Relaxed point defects in BeSiSb2 (I-42d)

Each is one defect in a periodic cell, named by the atoms that it adds and removes. Nearby atoms may have rearranged, and its site needn't be the most stable one. Unless it was free, the lattice is the bulk crystal's, which may come from another functional.

One Sb vacancy (Be12Sb23Si12, charge -3), relaxed in r2SCAN:
47
Lattice="2.9076 -8.7229 -5.8121 2.9076 8.7229 -5.8121 8.7229 -2.9076 5.8121" pbc="T T T"
Be 5.856 -2.91 -8.726
Be 5.707 2.994 -8.618
Sb 7.341 -1.547 -7.32
Sb 4.376 1.513 -7.269
Sb 4.454 -4.256 -7.24
Be 2.962 -2.916 -5.853
Be 8.702 -2.917 -5.808
Si 5.859 -0.063 -5.817
Si 5.529 -6.08 -5.582
Sb 7.349 -4.426 -4.429
Sb 13.324 -4.34 -4.417
Sb 10.097 -1.472 -4.38
Sb 7.41 1.441 -4.366
Sb 4.27 4.343 -4.374
Sb 4.245 -1.453 -4.344
Si 5.446 -8.439 -3.175
Be 8.678 -5.819 -2.906
Si 11.663 -2.958 -2.949
Si 5.859 -2.944 -2.944
Be 2.956 0.037 -2.903
Be 8.758 -0.01 -2.918
Si 5.826 2.881 -2.876
Sb 10.219 -10.322 -1.499
Sb 7.205 -7.246 -1.542
Sb 10.18 -4.499 -1.453
Sb 7.268 -1.332 -1.454
Sb 10.204 1.362 -1.464
Sb 4.406 -4.505 -1.44
Sb 1.522 -1.215 -1.357
Sb 4.324 1.383 -1.38
Sb 7.292 4.483 -1.447
Si 8.752 -8.741 -0.074
Be 11.637 -11.588 -0.021
Be 5.877 -5.858 -0.019
Si 2.939 -2.898 0.012
Si 8.733 -2.913 -0.004
Be 5.767 -0.034 0
Be 11.637 -0.003 -0.022
Si 8.728 2.908 0.021
Sb 10.36 -7.31 1.392
Sb 7.104 1.442 1.444
Sb 7.143 -4.364 1.451
Sb 4.36 -1.372 1.523
Sb 10.301 -1.429 1.46
Si 8.814 -5.768 2.929
Be 5.798 -2.882 2.882
Si 8.736 0.063 2.916

One Sb vacancy (Be12Sb23Si12, charge +1), relaxed in r2SCAN:
47
Lattice="2.9076 -8.7229 -5.8121 2.9076 8.7229 -5.8121 8.7229 -2.9076 5.8121" pbc="T T T"
Be 5.862 -2.981 -8.641
Be 5.594 3.135 -8.543
Sb 7.309 -1.471 -7.382
Sb 4.361 1.55 -7.251
Sb 4.406 -4.327 -7.154
Be 8.741 -2.911 -5.869
Si 11.593 -0.008 -5.853
Be 2.953 -2.9 -5.835
Si 5.856 -0.009 -5.822
Be 2.918 2.912 -5.801
Si 5.841 5.8 -5.791
Si 5.674 -6.083 -5.542
Sb 7.331 -4.386 -4.432
Sb 10.042 -1.459 -4.383
Sb 4.26 -1.444 -4.364
Sb 13.206 -4.41 -4.277
Sb 7.387 1.467 -4.346
Sb 4.254 4.346 -4.34
Si 5.765 -8.534 -3.126
Be 8.752 -5.779 -2.944
Si 5.852 -2.898 -2.932
Si 11.629 -2.897 -2.912
Be 2.955 0.023 -2.912
Be 8.74 0.004 -2.929
Si 5.807 2.892 -2.862
Sb 10.174 -10.266 -1.471
Sb 7.259 -7.113 -1.529
Sb 4.402 -4.476 -1.464
Sb 10.196 -4.488 -1.477
Sb 1.516 -1.342 -1.469
Sb 7.308 -1.332 -1.475
Sb 10.194 1.323 -1.46
Sb 7.293 4.489 -1.468
Sb 4.34 1.33 -1.377
Be 11.438 5.578 -0.178
Be 5.83 -5.83 -0.012
Si 8.753 -2.904 -0.014
Be 5.859 -0.022 -0.033
Si 8.741 2.895 -0.007
Sb 10.276 -7.235 1.373
Sb 7.146 -4.337 1.426
Sb 4.484 -1.404 1.437
Sb 7.157 1.452 1.447
Sb 10.311 -1.45 1.464
Si 8.717 -5.798 2.906
Be 5.824 -2.898 2.904
Si 8.763 0.021 2.921

One Sb vacancy (Be12Sb23Si12, charge -1), loosely relaxed in r2SCAN:
47
Lattice="2.9076 -8.7229 -5.8121 2.9076 8.7229 -5.8121 8.7229 -2.9076 5.8121" pbc="T T T"
Be 5.879 -2.898 -8.696
Be 5.666 3.063 -8.55
Sb 4.445 -4.232 -7.258
Sb 7.362 -1.568 -7.277
Sb 4.397 1.52 -7.234
Be 2.952 -2.897 -5.87
Be 8.7 -2.978 -5.801
Si 5.877 -0.063 -5.806
Si 11.596 -0.007 -5.832
Be 2.949 2.909 -5.799
Si 5.51 -6.057 -5.645
Sb 7.298 -4.476 -4.435
Sb 4.256 -1.461 -4.351
Sb 10.049 -1.49 -4.359
Sb 7.415 1.458 -4.368
Sb 13.251 -4.349 -4.322
Sb 4.287 4.362 -4.346
Si 5.529 -8.497 -3.08
Be 8.691 -5.823 -2.937
Si 5.863 -2.93 -2.944
Si 11.635 -2.913 -2.901
Be 2.967 0.03 -2.915
Be 8.738 -0.002 -2.92
Si 5.833 2.881 -2.874
Sb 10.189 -10.232 -1.487
Sb 7.24 -7.204 -1.524
Sb 10.164 -4.502 -1.471
Sb 1.535 -1.337 -1.464
Sb 7.263 -1.316 -1.46
Sb 10.222 1.319 -1.465
Sb 7.308 4.49 -1.454
Sb 4.418 -4.478 -1.446
Sb 4.319 1.386 -1.391
Be 11.472 5.662 -0.2
Be 5.877 -5.842 -0.018
Si 2.968 -2.894 0.035
Si 8.74 -2.888 -0.022
Be 5.788 0.005 -0.016
Si 8.772 2.909 -0.014
Sb 10.335 -7.288 1.381
Sb 7.167 -4.344 1.448
Sb 7.159 1.464 1.426
Sb 10.308 -1.436 1.463
Sb 4.42 -1.345 1.522
Si 8.768 -5.815 2.894
Be 5.814 -2.873 2.893
Si 8.765 0.079 2.902

One Sb vacancy (Be12Sb23Si12, charge -2, atomic moments summing to 0.4 μB), relaxed in r2SCAN:
47
Lattice="2.9076 -8.7229 -5.8121 2.9076 8.7229 -5.8121 8.7229 -2.9076 5.8121" pbc="T T T"
Be 5.855 -2.906 -8.711
Be 5.686 3.03 -8.583
Sb 7.349 -1.557 -7.309
Sb 4.444 -4.253 -7.247
Sb 4.386 1.516 -7.247
Be 2.956 -2.907 -5.86
Be 8.706 -2.944 -5.814
Si 5.872 -0.062 -5.813
Be 2.93 2.909 -5.815
Si 5.524 -6.069 -5.601
Sb 7.33 -4.442 -4.439
Sb 13.279 -4.343 -4.374
Sb 10.067 -1.478 -4.371
Sb 7.414 1.455 -4.367
Sb 4.277 4.356 -4.361
Sb 4.25 -1.457 -4.347
Si 5.48 -8.459 -3.138
Be 8.685 -5.821 -2.927
Si 5.866 -2.931 -2.948
Si 11.649 -2.932 -2.929
Be 2.955 0.026 -2.898
Be 8.746 -0.004 -2.918
Si 5.825 2.881 -2.878
Sb 10.214 -10.293 -1.483
Sb 7.226 -7.227 -1.536
Sb 4.417 -4.488 -1.45
Sb 10.176 -4.501 -1.47
Sb 7.269 -1.327 -1.453
Sb 10.209 1.344 -1.463
Sb 7.301 4.484 -1.459
Sb 1.503 -1.281 -1.411
Sb 4.319 1.387 -1.384
Si 8.716 -8.743 -0.057
Be 5.881 -5.849 -0.022
Si 2.948 -2.892 0.012
Si 8.744 -2.902 -0.011
Be 5.778 -0.015 -0.009
Si 8.742 2.908 0.011
Sb 10.334 -7.299 1.38
Sb 7.131 1.444 1.438
Sb 7.164 -4.36 1.452
Sb 4.389 -1.359 1.516
Sb 10.309 -1.436 1.466
Si 8.794 -5.802 2.909
Be 5.811 -2.873 2.887
Si 8.748 0.06 2.913
Be 8.691 -2.931 5.753

One Be vacancy (Be11Sb24Si12, charge -2), relaxed in r2SCAN:
47
Lattice="2.9076 -8.7229 -5.8121 2.9076 8.7229 -5.8121 8.7229 -2.9076 5.8121" pbc="T T T"
Be 5.787 -2.868 -8.779
Sb 4.369 -4.23 -7.293
Sb 7.275 -1.569 -7.295
Sb 4.356 1.564 -7.282
Si 5.773 -5.825 -5.773
Be 8.733 -2.887 -5.828
Si 5.807 -0.016 -5.822
Sb 4.182 -7.393 -4.462
Sb 13.274 -4.242 -4.466
Sb 7.394 -4.344 -4.378
Sb 10.077 -1.45 -4.356
Sb 7.379 1.451 -4.354
Sb 4.251 4.375 -4.372
Sb 4.213 -1.451 -4.336
Be 2.949 -5.874 -2.961
Si 5.817 -8.675 -2.929
Be 8.709 -5.81 -2.914
Si 11.644 -2.961 -2.927
Si 5.81 -2.922 -2.906
Be 2.85 -0.027 -2.867
Be 8.728 -0.003 -2.911
Si 5.807 2.913 -2.894
Sb 4.377 -4.536 -1.461
Sb 10.176 1.347 -1.452
Sb 10.292 -10.37 -1.36
Sb 7.283 -7.156 -1.431
Sb 10.159 -4.48 -1.44
Sb 7.262 -1.335 -1.445
Sb 4.327 1.34 -1.442
Sb 7.295 4.489 -1.447
Sb 1.372 -1.3 -1.333
Si 8.762 -8.764 -0.055
Si 2.925 -2.908 -0.052
Be 5.839 -5.821 0.012
Be 11.627 -5.828 -0.008
Si 8.707 -2.917 0.022
Be 5.792 0 -0.001
Be 11.626 -0.01 -0.005
Si 8.75 2.937 0.041
Sb 10.301 -7.306 1.441
Sb 7.137 1.465 1.436
Sb 7.157 -4.381 1.504
Sb 4.488 -1.467 1.47
Sb 10.276 -1.441 1.477
Si 8.798 -5.819 2.928
Be 5.861 -2.87 2.935
Si 8.663 -0.002 2.924

One Si vacancy (Be12Sb24Si11, charge -4), relaxed in r2SCAN:
47
Lattice="2.9076 -8.7229 -5.8121 2.9076 8.7229 -5.8121 8.7229 -2.9076 5.8121" pbc="T T T"
Be 5.83 -0.015 -11.597
Be 5.902 -2.844 -8.658
Si 8.718 -0.147 -8.67
Be 5.739 2.846 -8.647
Sb 4.383 -4.216 -7.246
Sb 7.13 -1.375 -7.111
Sb 4.43 1.447 -7.094
Be 8.612 -2.862 -5.875
Be 2.947 2.935 -5.871
Si 5.814 -5.853 -5.804
Be 2.928 -2.852 -5.777
Si 11.605 -0.016 -5.792
Si 5.839 5.783 -5.81
Be 8.695 2.811 -5.735
Sb 4.412 -1.345 -4.529
Sb 7.204 1.301 -4.517
Sb 9.972 -1.457 -4.382
Sb 4.263 -7.315 -4.289
Sb 7.359 -4.352 -4.342
Sb 13.184 -4.321 -4.287
Sb 4.241 4.37 -4.32
Si 5.688 -2.907 -2.95
Be 2.963 -0.081 -2.998
Be 8.679 0.091 -2.986
Si 5.924 2.885 -2.978
Be 8.713 -5.816 -2.913
Si 11.632 -2.751 -2.86
Be 8.728 5.8 -2.914
Sb 7.261 -7.182 -1.469
Sb 10.191 -4.456 -1.482
Sb 7.268 -1.36 -1.531
Sb 1.483 -1.329 -1.454
Sb 4.38 1.347 -1.519
Sb 10.186 -10.301 -1.444
Sb 4.372 -4.558 -1.417
Sb 10.165 1.336 -1.44
Sb 7.212 4.534 -1.425
Be 5.85 0.002 -0.074
Si 8.714 -2.904 -0.015
Si 8.733 2.974 -0.015
Sb 10.339 -7.276 1.438
Sb 4.547 -1.449 1.403
Sb 10.333 -1.449 1.425
Sb 7.165 1.463 1.433
Sb 7.15 -4.404 1.452
Si 8.749 -5.838 2.908
Si 8.752 -0.005 2.901

One Si vacancy (Be12Sb24Si11, charge -2), loosely relaxed in r2SCAN:
47
Lattice="2.9076 -8.7229 -5.8121 2.9076 8.7229 -5.8121 8.7229 -2.9076 5.8121" pbc="T T T"
Be 5.814 -2.897 -8.718
Si 8.666 -0.064 -8.671
Be 5.799 2.899 -8.716
Sb 4.362 -4.235 -7.264
Sb 7.064 -1.468 -7.197
Sb 4.54 1.476 -7.211
Si 5.835 -5.831 -5.834
Be 2.942 -2.874 -5.768
Be 8.622 -2.833 -5.787
Si 11.621 -0.003 -5.807
Be 2.984 2.863 -5.804
Si 5.827 5.795 -5.811
Be 8.694 2.849 -5.741
Sb 4.451 -1.383 -4.532
Sb 7.215 1.373 -4.482
Sb 4.258 -7.275 -4.366
Sb 13.192 -4.348 -4.361
Sb 7.359 -4.345 -4.341
Sb 10.024 -1.43 -4.347
Sb 4.271 4.348 -4.328
Be 2.991 -0.071 -2.993
Be 8.715 -5.814 -2.903
Si 5.711 -2.906 -2.913
Si 11.668 -2.838 -2.865
Be 8.659 0.053 -2.941
Si 5.916 2.914 -2.913
Si 11.639 2.901 -2.889
Be 8.712 5.821 -2.906
Sb 10.18 -10.306 -1.457
Sb 7.252 -7.162 -1.458
Sb 10.189 -4.477 -1.463
Sb 7.252 -1.356 -1.481
Sb 1.503 -1.324 -1.477
Sb 4.389 1.337 -1.506
Sb 10.179 1.301 -1.462
Sb 4.37 -4.532 -1.427
Sb 7.23 4.559 -1.414
Si 8.708 -2.918 -0.006
Be 0.019 -0.009 -0.009
Be 5.809 0.001 -0.018
Si 8.717 2.93 -0.008
Sb 10.302 -7.244 1.438
Sb 10.315 -1.473 1.437
Sb 4.484 -1.447 1.447
Sb 7.153 1.452 1.446
Sb 7.134 -4.389 1.461
Si 8.738 -0.01 2.904

One Si vacancy (Be12Sb24Si11, charge -3, atomic moments summing to 0.5 μB), relaxed in r2SCAN:
47
Lattice="2.9076 -8.7229 -5.8121 2.9076 8.7229 -5.8121 8.7229 -2.9076 5.8121" pbc="T T T"
Be 5.86 -2.868 -8.688
Si 8.7 -0.105 -8.683
Be 5.781 2.875 -8.686
Sb 4.372 -4.22 -7.251
Sb 7.096 -1.405 -7.163
Sb 4.485 1.459 -7.171
Si 5.828 -5.839 -5.823
Be 2.937 -2.86 -5.763
Be 8.61 -2.844 -5.829
Si 11.609 -0.014 -5.796
Be 2.975 2.89 -5.823
Si 5.835 5.783 -5.811
Be 2.921 8.711 -5.798
Be 8.697 2.825 -5.73
Sb 4.418 -1.352 -4.523
Sb 7.206 1.333 -4.505
Sb 9.986 -1.439 -4.359
Sb 4.263 -7.29 -4.33
Sb 7.355 -4.344 -4.337
Sb 13.184 -4.343 -4.325
Sb 4.259 4.358 -4.318
Be 2.968 -0.087 -2.986
Be 8.666 0.083 -2.964
Si 5.926 2.895 -2.951
Be 8.713 -5.813 -2.906
Si 5.693 -2.897 -2.941
Si 11.641 -2.805 -2.874
Si 11.649 2.89 -2.899
Sb 7.255 -7.173 -1.461
Sb 10.191 -4.468 -1.465
Sb 7.262 -1.36 -1.512
Sb 1.484 -1.332 -1.454
Sb 4.384 1.344 -1.516
Sb 10.184 -10.301 -1.448
Sb 4.383 -4.545 -1.421
Sb 10.182 1.308 -1.449
Sb 7.217 4.549 -1.419
Be 5.834 0.002 -0.055
Si 8.715 -2.907 -0.007
Si 8.723 2.944 -0.018
Sb 10.322 -7.265 1.436
Sb 10.328 -1.465 1.441
Sb 4.521 -1.447 1.417
Sb 7.155 1.458 1.442
Sb 7.143 -4.396 1.456
Be 5.813 -2.912 2.901
Si 8.748 -0.004 2.902

One Si vacancy (Be12Sb24Si11, charge -1, atomic moments summing to 0.5 μB), relaxed in r2SCAN:
47
Lattice="2.9076 -8.7229 -5.8121 2.9076 8.7229 -5.8121 8.7229 -2.9076 5.8121" pbc="T T T"
Be 5.825 -2.894 -8.743
Si 8.701 -0.061 -8.702
Be 5.809 2.872 -8.703
Sb 4.383 -4.228 -7.277
Sb 7.12 -1.473 -7.265
Sb 4.49 1.439 -7.227
Si 5.83 -5.814 -5.814
Be 2.972 -2.858 -5.806
Be 8.634 -2.828 -5.81
Be 2.973 2.848 -5.803
Be 8.663 2.802 -5.754
Si 5.83 5.798 -5.811
Sb 7.151 1.295 -4.458
Sb 4.26 -7.278 -4.363
Sb 13.187 -4.357 -4.376
Sb 7.377 -4.329 -4.35
Sb 4.364 -1.352 -4.414
Sb 10.033 -1.419 -4.372
Sb 4.267 4.34 -4.351
Be 8.709 -5.81 -2.902
Si 5.777 -2.89 -2.892
Si 11.642 -2.865 -2.895
Be 2.95 0.002 -2.923
Be 8.686 0.044 -2.937
Si 5.891 2.909 -2.913
Si 11.649 2.899 -2.889
Sb 10.183 -10.301 -1.458
Sb 7.249 -7.162 -1.461
Sb 10.18 -4.48 -1.461
Sb 1.492 -1.328 -1.462
Sb 7.281 -1.338 -1.455
Sb 10.186 1.298 -1.471
Sb 4.385 1.363 -1.472
Sb 4.364 -4.516 -1.444
Sb 7.237 4.551 -1.439
Si 8.734 -8.711 -0.003
Si 8.705 -2.934 0.015
Be 0.013 -0.003 -0.006
Be 5.817 0.011 -0.016
Si 8.715 2.923 -0.017
Sb 4.506 -1.456 1.433
Sb 7.147 1.464 1.447
Sb 10.331 -7.242 1.453
Sb 7.122 -4.416 1.461
Sb 10.294 -1.456 1.453
Be 5.816 -2.905 2.902
Si 8.727 0.011 2.912

One interstitial Sb atom (Be12Sb25Si12, charge +1), loosely relaxed in r2SCAN:
49
Lattice="2.9076 -8.7229 -5.8121 2.9076 8.7229 -5.8121 8.7229 -2.9076 5.8121" pbc="T T T"
Be 5.912 -2.719 -8.848
Si 8.704 0.017 -8.699
Be 5.568 2.873 -8.544
Sb 4.461 -4.186 -7.533
Sb 7.293 -1.552 -7.217
Sb 4.201 1.563 -7.067
Si 6.449 -5.438 -6.271
Be 2.993 -2.986 -5.764
Be 8.877 -2.742 -5.823
Si 5.818 0.017 -5.776
Si 5.76 5.823 -5.819
Sb 4.508 -5.133 -4.729
Sb 13.097 -4.354 -4.413
Sb 7.72 -4.207 -4.363
Sb 7.425 1.464 -4.367
Sb 4.286 -1.472 -4.329
Sb 10.108 -1.345 -4.316
Sb 4.226 4.363 -4.344
Sb 3.757 -7.665 -4.034
Be 8.765 -5.859 -2.931
Si 5.868 -2.986 -2.923
Si 11.608 -2.887 -2.866
Be 2.881 -0.052 -2.93
Be 8.7 0.012 -2.889
Si 5.835 2.892 -2.925
Si 11.501 2.955 -2.855
Sb 7.242 -7.074 -1.485
Sb 1.408 -1.32 -1.458
Sb 4.44 1.195 -1.533
Sb 7.26 4.498 -1.459
Sb 10.102 -10.25 -1.445
Sb 10.203 -4.551 -1.449
Sb 4.296 -4.498 -1.424
Sb 7.298 -1.386 -1.445
Sb 10.108 1.332 -1.407
Be 11.486 5.756 -0.103
Si 8.695 -8.634 -0.007
Be 5.792 -5.803 -0.009
Si 8.736 -2.969 -0.007
Be 5.841 -0.08 -0.009
Si 8.63 2.877 0.004
Be 11.507 0.037 0.105
Sb 7.083 -4.324 1.448
Sb 4.423 -1.438 1.434
Sb 10.173 -7.206 1.53
Sb 10.271 -1.509 1.473
Sb 7.115 1.39 1.453
Be 5.769 -2.862 2.88
Si 8.702 -0.066 2.878

One interstitial Sb atom (Be12Sb25Si12, charge +3), loosely relaxed in r2SCAN:
49
Lattice="2.9076 -8.7229 -5.8121 2.9076 8.7229 -5.8121 8.7229 -2.9076 5.8121" pbc="T T T"
Be 5.889 -2.846 -8.685
Sb 4.415 1.575 -7.306
Sb 7.296 -1.532 -7.243
Sb 4.311 -4.281 -7.108
Be 2.989 2.857 -5.874
Si 5.879 -5.832 -5.767
Be 8.714 -2.885 -5.813
Si 5.821 0.015 -5.808
Si 11.601 0.013 -5.805
Sb 4.263 -7.266 -4.359
Sb 7.425 -4.331 -4.357
Sb 13.18 -4.211 -4.39
Sb 4.265 -1.442 -4.356
Sb 10.042 -1.449 -4.357
Sb 7.439 1.459 -4.392
Sb 4.516 4.351 -4.4
Be 2.934 -5.795 -2.952
Si 5.835 -8.718 -2.926
Be 8.707 -5.785 -2.903
Si 5.839 -2.898 -2.924
Si 11.588 -2.868 -2.864
Be 2.978 -0.021 -2.891
Be 8.692 -0.039 -2.94
Si 5.895 2.835 -2.862
Sb 10.159 1.4 -1.606
Sb 7.272 -7.145 -1.47
Sb 4.395 -4.492 -1.506
Sb 10.16 -4.482 -1.455
Sb 1.465 -1.309 -1.482
Sb 7.255 -1.305 -1.467
Sb 7.215 4.588 -1.522
Sb 10.065 -10.377 -1.393
Sb 4.372 1.333 -1.444
Si 8.67 -2.921 -0.063
Si 3.008 -2.832 -0.115
Si 8.648 3.019 -0.082
Be 5.826 -5.804 -0.039
Be 11.593 -5.732 0.034
Be 0.059 0.046 -0.045
Be 5.824 0.004 -0.021
Sb 10.322 -7.281 1.419
Sb 7.137 -4.361 1.426
Sb 4.507 -1.424 1.436
Sb 7.081 1.489 1.45
Sb 10.251 -1.586 1.49
Sb 10.374 1.446 1.459
Si 8.787 -5.77 2.823
Be 5.811 -2.906 2.836
Si 8.613 -0.077 3.003

One interstitial Sb atom (Be12Sb25Si12, charge -1), loosely relaxed in r2SCAN:
49
Lattice="2.9076 -8.7229 -5.8121 2.9076 8.7229 -5.8121 8.7229 -2.9076 5.8121" pbc="T T T"
Be 5.838 -0.093 -11.536
Be 5.833 -2.951 -8.724
Sb 7.276 -1.572 -7.294
Sb 4.387 1.592 -7.308
Sb 4.426 -4.245 -7.217
Be 8.752 -2.878 -5.864
Si 5.834 0.02 -5.855
Si 5.877 -5.838 -5.826
Be 2.968 2.875 -5.788
Sb 9.483 -6.606 -4.769
Sb 4.249 -1.506 -4.46
Sb 4.279 -7.271 -4.364
Sb 7.405 -4.315 -4.356
Sb 10.083 -1.442 -4.383
Sb 7.417 1.487 -4.399
Sb 4.272 4.365 -4.376
Sb 13.199 -4.419 -4.313
Be 2.928 -5.811 -2.952
Si 5.738 -2.958 -3.037
Be 8.707 -0.012 -2.97
Si 5.851 -8.711 -2.919
Si 11.64 -2.917 -2.914
Be 3.014 -0.283 -2.87
Si 11.559 2.846 -2.876
Si 5.846 2.93 -2.944
Be 8.638 -5.677 -2.766
Sb 7.201 -1.395 -1.653
Sb 4.312 1.316 -1.602
Sb 7.299 4.654 -1.623
Sb 4.365 -4.503 -1.482
Sb 7.296 -7.16 -1.42
Sb 10.177 -4.447 -1.434
Sb 1.437 -1.406 -1.434
Sb 10.22 -10.412 -1.345
Sb 10.044 1.235 -1.321
Be 5.773 0.025 -0.162
Be 11.603 -5.841 -0.058
Si 8.65 3.069 -0.096
Si 8.793 -8.735 0
Be 5.854 -5.77 -0.017
Si 2.944 -2.916 -0.007
Si 8.767 -2.76 0.007
Sb 8.105 -0.105 1.032
Sb 7.216 -4.306 1.419
Sb 4.517 -1.371 1.374
Sb 10.306 -7.244 1.467
Sb 10.685 -1.682 1.53
Be 5.894 -2.796 2.778
Si 9.156 -0.384 3.222

One interstitial Sb atom (Be12Sb25Si12, charge -3), relaxed in r2SCAN:
49
Lattice="2.9076 -8.7229 -5.8121 2.9076 8.7229 -5.8121 8.7229 -2.9076 5.8121" pbc="T T T"
Be 5.82 -2.876 -8.736
Si 8.688 0.001 -8.662
Sb 4.381 -4.286 -7.38
Sb 4.184 1.776 -7.303
Sb 7.212 -1.583 -7.223
Be 3 -2.889 -5.997
Be 8.671 -3.063 -5.925
Si 5.656 0.041 -5.902
Si 5.765 -5.824 -5.821
Be 14.457 -2.875 -5.812
Si 11.641 -0.018 -5.811
Be 8.647 2.968 -5.732
Si 5.84 5.721 -5.735
Be 3.053 2.663 -5.368
Sb 9.961 -1.606 -4.524
Sb 4.239 -1.518 -4.359
Sb 7.277 1.441 -4.426
Sb 4.187 -7.269 -4.322
Sb 7.325 -4.36 -4.319
Sb 13.146 -4.294 -4.281
Sb 4.305 4.324 -4.201
Sb 9.666 -7.067 -4.02
Be 8.597 -0.108 -3.21
Be 2.88 -5.748 -2.934
Si 5.862 -2.831 -2.876
Si 11.541 -2.831 -2.894
Si 5.834 2.807 -2.81
Be 8.44 -5.636 -2.672
Be 3.086 -0.306 -2.654
Sb 10.654 0.994 -2.534
Sb 10.226 -10.195 -1.531
Sb 4.382 -4.466 -1.481
Sb 7.316 4.409 -1.462
Sb 10.132 -4.434 -1.428
Sb 7.161 -7.138 -1.301
Sb 1.456 -1.391 -1.283
Sb 7.406 -1.124 -1.328
Sb 4.376 1.26 -1.33
Sb 9.614 0.791 0.027
Si 8.876 -2.773 0.073
Be 5.83 0.08 0.164
Si 8.446 2.986 0.359
Sb 10.444 -7.212 1.28
Sb 7.191 -4.234 1.401
Sb 4.484 -1.465 1.52
Sb 10.559 -1.792 1.805
Si 8.75 0.048 2.625
Si 8.92 -5.632 2.681
Be 5.855 -2.903 2.947

One interstitial Sb atom (Be12Sb25Si12, charge -2, atomic moments summing to 0.4 μB), relaxed in r2SCAN:
49
Lattice="2.9076 -8.7229 -5.8121 2.9076 8.7229 -5.8121 8.7229 -2.9076 5.8121" pbc="T T T"
Be 5.824 -2.88 -8.734
Si 8.694 -0.009 -8.664
Sb 4.394 -4.267 -7.349
Sb 4.234 1.738 -7.265
Sb 7.224 -1.594 -7.226
Be 3 -2.873 -5.97
Be 8.667 -3.065 -5.921
Si 5.702 0.016 -5.882
Si 5.772 -5.826 -5.799
Be 14.467 -2.89 -5.796
Si 11.636 -0.014 -5.803
Be 8.645 2.962 -5.743
Si 5.829 5.733 -5.747
Be 3.016 2.726 -5.42
Sb 9.979 -1.625 -4.525
Sb 7.296 1.446 -4.418
Sb 4.193 -7.279 -4.316
Sb 7.337 -4.367 -4.31
Sb 13.149 -4.291 -4.262
Sb 4.256 -1.514 -4.344
Sb 4.299 4.33 -4.215
Sb 9.711 -7.115 -4.055
Be 8.62 -0.114 -3.215
Be 2.884 -5.753 -2.928
Si 5.879 -2.832 -2.851
Si 11.558 -2.825 -2.874
Si 5.832 2.812 -2.823
Be 8.484 -5.684 -2.674
Be 3.034 -0.251 -2.701
Sb 10.69 0.936 -2.513
Sb 10.217 -10.223 -1.496
Sb 4.378 -4.462 -1.478
Sb 7.294 4.435 -1.483
Sb 10.141 -4.433 -1.426
Sb 7.162 -7.148 -1.305
Sb 1.448 -1.386 -1.304
Sb 7.407 -1.121 -1.345
Sb 4.36 1.276 -1.349
Sb 9.571 0.868 -0.01
Si 8.823 -2.802 0.055
Be 5.813 0.071 0.134
Si 8.44 3.049 0.343
Sb 10.443 -7.211 1.288
Sb 7.176 -4.267 1.411
Sb 4.478 -1.467 1.504
Sb 10.476 -1.743 1.742
Si 8.903 -5.659 2.708
Si 8.749 0.051 2.717
Be 5.856 -2.897 2.932

Sb in place of one Be atom (Be11Sb25Si12, charge +3), loosely relaxed in r2SCAN:
48
Lattice="2.9076 -8.7229 -5.8121 2.9076 8.7229 -5.8121 8.7229 -2.9076 5.8121" pbc="T T T"
Sb 5.815 -0.01 -11.604
Be 5.863 -2.962 -8.676
Be 5.758 2.969 -8.667
Si 8.782 -0.052 -8.644
Sb 4.352 -4.24 -7.224
Sb 7.251 -1.579 -7.24
Sb 4.372 1.579 -7.245
Si 5.902 -5.771 -5.859
Be 8.721 -2.899 -5.818
Si 5.822 0.014 -5.804
Si 11.588 0.035 -5.763
Be 8.714 2.894 -5.82
Si 5.844 5.752 -5.766
Sb 4.251 -1.463 -4.377
Sb 10.026 -1.453 -4.356
Sb 7.399 1.459 -4.363
Sb 4.22 4.334 -4.354
Sb 7.414 -4.331 -4.336
Sb 12.982 -4.571 -4.158
Sb 4.439 -7.066 -4.149
Be 2.965 0.068 -2.978
Si 11.565 2.848 -2.967
Be 8.662 5.736 -2.979
Be 8.728 -5.808 -2.918
Si 5.818 -2.891 -2.903
Be 8.703 0.002 -2.921
Si 5.822 2.901 -2.922
Si 11.564 -2.855 -2.84
Sb 9.988 -10.139 -1.657
Sb 1.644 -1.504 -1.659
Sb 7.267 -1.32 -1.458
Sb 4.389 1.318 -1.464
Sb 10.171 1.292 -1.46
Sb 7.232 4.501 -1.464
Sb 7.289 -7.119 -1.438
Sb 4.385 -4.478 -1.443
Sb 10.145 -4.492 -1.431
Si 8.658 2.86 -0.091
Be 11.621 -5.794 -0.007
Si 8.705 -2.898 -0.013
Be 5.822 -0.005 -0.021
Be 11.628 -0.002 -0.012
Sb 10.315 -7.262 1.432
Sb 7.138 -4.366 1.418
Sb 10.295 -1.456 1.424
Sb 4.485 -1.44 1.428
Sb 7.119 1.459 1.441
Si 8.777 0.053 2.845

Sb in place of one Be atom (Be11Sb25Si12, charge +1), loosely relaxed in r2SCAN:
48
Lattice="2.9076 -8.7229 -5.8121 2.9076 8.7229 -5.8121 8.7229 -2.9076 5.8121" pbc="T T T"
Si 8.794 -0.049 -8.687
Be 5.78 2.932 -8.699
Be 5.887 -2.962 -8.638
Sb 7.309 -1.574 -7.252
Sb 4.378 -4.236 -7.224
Sb 4.368 1.599 -7.238
Si 5.851 -5.824 -5.821
Be 8.72 -2.897 -5.79
Si 5.844 0.004 -5.838
Be 2.909 2.925 -5.814
Be 8.722 2.893 -5.799
Si 5.858 5.745 -5.821
Sb 4.253 -1.433 -4.398
Sb 10.035 -1.426 -4.352
Sb 7.384 1.464 -4.354
Sb 4.229 4.363 -4.353
Sb 7.391 -4.344 -4.342
Sb 4.358 -7.181 -4.21
Sb 12.89 -4.621 -3.975
Be 3.013 0.118 -3.03
Be 8.662 5.787 -2.963
Be 8.712 -5.805 -2.914
Si 5.797 -2.9 -2.904
Be 8.716 0.026 -2.906
Si 5.826 2.933 -2.905
Si 11.529 -2.839 -2.796
Sb 1.826 -1.566 -1.779
Sb 9.978 -10.064 -1.681
Sb 7.268 -1.328 -1.462
Sb 4.392 1.337 -1.458
Sb 7.261 -7.111 -1.439
Sb 4.397 -4.532 -1.445
Sb 10.118 -4.471 -1.407
Sb 10.184 1.344 -1.438
Sb 7.254 4.53 -1.442
Sb 11.557 5.634 -0.066
Si 8.691 -8.677 0.009
Be 11.627 -5.789 -0.019
Si 8.667 -2.905 0.032
Be 5.812 -0.022 -0.042
Si 8.66 2.894 -0.019
Sb 10.32 -7.276 1.413
Sb 4.498 -1.465 1.387
Sb 10.277 -1.421 1.431
Sb 7.085 1.449 1.419
Sb 7.121 -4.373 1.489
Si 8.753 0.099 2.839
Si 8.727 -5.861 2.854
